Relaxed structures from a DFT study of cleavage through a sheet of Li on Al sites in the (111) plane of Al (Fm-3m); 3.63 Li per nm² or 1 per 4 primitive cells of the plane, neutral cell, cut between atomic planes 2.30 Å apart

They can include metastable forms, forms that only their symmetry keeps from distorting, and reference structures, such as a clean host or a free molecule. Many lattices were held, and may come from another functional. Learned potentials proposed many of the starting structures, and made any amorphous part.

A slab (27 Al and 1 Li atoms), relaxed in r2SCAN with the first 4 atoms held:
28
Lattice="5.6401 0 0 2.82 4.8844 0 0 0 26.3" pbc="T T F"
Al 1.409 0.812 13.158
Al 4.229 0.812 13.158
Al 2.819 3.254 13.158
Al 5.639 3.254 13.158
Al 1.417 0.807 6.212
Al 4.237 0.807 6.192
Al 2.827 3.25 6.192
Al 5.647 3.25 6.192
Al 2.828 1.623 8.529
Al 5.645 1.623 8.529
Al 4.236 4.062 8.529
Al 7.056 4.064 8.521
Al 1.413 2.439 10.836
Al 4.233 2.438 10.838
Al 2.822 4.88 10.836
Al 5.644 4.879 10.836
Al 2.81 1.628 15.473
Al 5.636 1.628 15.473
Al 4.223 4.075 15.473
Al 7.043 4.072 15.508
Al 2.796 0.011 17.793
Al 5.64 0.012 17.796
Al 4.218 2.447 17.763
Al 7.038 2.432 17.796
Al 4.209 0.833 20.078
Al 2.81 3.26 20.079
Al 5.611 3.261 20.078
Li 1.382 0.828 20.446

A periodic cell of the crystal with a sheet of the guest (Al27Li), relaxed in r2SCAN with its height free:
{"group": "R-3m", "cell": {"a": 5.64, "c": 48.383}, "sites": [["Al", "6c", 0, 0, 0.143], ["Al", "6c", 0, 0, 0.2857], ["Al", "6c", 0, 0, 0.4283], ["Al", "9e", 0, 0.5, 0], ["Al", "18h", 0.0003, 0.5001, 0.4286], ["Al", "18h", 0.0004, 0.5002, 0.1429], ["Al", "18h", 0.001, 0.5005, 0.7142], ["Li", "3a", 0, 0, 0]]}
